Relaxed surfaces of ScNbO4 (I41/a)

Miller indices refer to the conventional cell with roughly a = 9.5 Å, c = 6.3 Å. A slab's termination, or an adsorbate's site, needn't be the most stable one. Unless it was free, the lattice is the bulk crystal's, which may come from another functional.

A (201) slab (24 Nb, 96 O and 24 Sc atoms), relaxed in r2SCAN with the first 59 atoms held:
144
Lattice="9.5358 0 0 0 15.7639 0 0 0 26.8055" pbc="T T F"
O 8.597 6.853 11.247
O 3.843 6.914 11.34
O 8.597 14.574 11.369
O 3.843 14.647 11.453
Sc 0 4.998 11.566
Sc 4.768 4.998 11.566
Nb 0 12.88 11.566
Nb 4.768 12.88 11.566
O 5.693 11.113 11.679
O 5.693 3.082 11.792
O 0.938 11.186 11.762
O 0.938 3.142 11.885
O 8.131 1.691 12.246
O 8.02 9.587 12.252
O 3.363 1.542 12.359
O 3.252 9.426 12.374
Nb 2.384 7.689 12.515
Sc 7.152 7.689 12.515
Nb 2.384 15.571 12.515
Sc 7.152 15.571 12.515
O 1.516 5.953 12.655
O 1.405 13.837 12.671
O 6.284 5.791 12.778
O 6.173 13.688 12.784
O 3.829 12.236 13.145
O 8.611 12.297 13.238
O 3.829 4.193 13.268
O 8.611 4.266 13.351
Nb 0 2.499 13.464
Nb 4.768 2.499 13.464
Sc 0 10.381 13.464
Sc 4.768 10.381 13.464
O 0.925 0.732 13.577
O 5.706 0.805 13.661
O 0.925 8.465 13.69
O 5.706 8.525 13.783
O 3.363 7.074 14.144
O 3.252 14.97 14.15
O 8.131 6.925 14.257
O 8.02 14.809 14.273
Sc 2.384 5.19 14.413
Nb 7.152 5.19 14.413
Sc 2.384 13.072 14.413
Nb 7.152 13.072 14.413
O 6.173 3.456 14.57
O 6.284 11.336 14.554
O 1.405 3.307 14.683
O 1.516 11.174 14.677
O 8.597 1.855 15.043
O 3.843 1.916 15.136
O 3.843 9.649 15.249
O 8.597 9.576 15.166
Sc 0 0 15.362
Sc 4.768 0 15.362
Nb 0 7.882 15.362
Nb 4.768 7.882 15.362
O 5.693 6.115 15.476
O 0.938 6.188 15.559
O 5.693 13.848 15.589
O 8.316 11.528 7.434
O 3.573 11.679 7.55
O 5.524 8.224 7.973
Sc 9.479 10.145 7.98
O 0.801 8.237 8.092
Sc 4.702 10.099 8.061
O 1.884 3.336 8.432
O 3.572 6.273 8.375
O 8.253 6.409 8.39
O 8.139 14.437 8.455
O 3.249 14.307 8.57
Sc 7.394 12.697 8.703
Nb 2.604 12.631 8.842
O 6.466 2.985 8.873
O 1.399 10.984 8.943
Sc 7.176 4.836 9.027
Nb 2.441 4.902 9.07
O 6.17 10.849 9.051
Nb 9.356 7.435 9.433
Nb 4.745 7.456 9.438
O 3.8 1.307 9.458
O 8.744 1.438 9.539
O 3.7 9.134 9.477
O 8.443 9.223 9.495
Sc 9.365 15.284 9.619
Sc 4.669 15.426 9.69
O 0.931 5.716 9.803
O 5.718 5.799 9.904
O 0.932 13.405 9.923
O 5.663 13.437 10
Nb 7.266 2.156 10.337
Sc 2.397 2.133 10.361
O 3.394 11.941 10.408
O 8.096 4.026 10.533
O 3.26 4.113 10.509
O 8.151 11.878 10.499
Sc 2.229 10.063 10.617
Nb 7.084 10.137 10.623
O 6.313 0.481 10.722
O 6.136 8.446 10.777
O 1.527 0.301 10.894
O 1.373 8.25 10.962
O 0.969 13.949 15.712
O 8.053 4.605 16.131
O 8.048 12.487 16.118
Nb 2.395 2.68 16.188
Sc 7.295 2.757 16.22
Sc 7.105 10.628 16.208
O 3.221 4.381 16.309
O 3.352 12.326 16.304
O 1.389 8.788 16.445
Nb 2.388 10.562 16.394
O 1.378 0.976 16.58
O 6.156 8.794 16.608
O 6.156 0.833 16.661
O 3.875 7.207 17.033
O 8.628 7.251 17.073
O 3.813 14.9 17.138
Nb 0.172 13.21 17.201
Nb 4.906 13.197 17.156
Sc 0.25 5.448 17.297
O 0.797 11.479 17.309
O 8.488 14.967 17.284
O 5.752 3.519 17.383
O 1.022 3.515 17.535
Sc 4.738 5.38 17.507
O 5.8 11.65 17.48
O 3.405 1.853 17.886
O 8.166 1.802 18.016
Nb 7.049 7.814 18.009
Sc 2.35 7.984 18.039
O 3.003 9.943 18.019
Nb 6.974 0.099 18.119
Sc 2.228 15.731 18.111
O 1.337 6.451 18.506
O 1.198 14.022 18.487
O 6.03 14.281 18.452
O 6.066 6.379 18.623
Nb 4.879 2.624 18.733
Nb 0.218 2.43 18.92
O 7.507 9.01 19.169
O 4.25 4.187 19.339
O 1.3 1.06 19.542
O 5.998 1.221 19.457
O 9.237 3.548 20.126
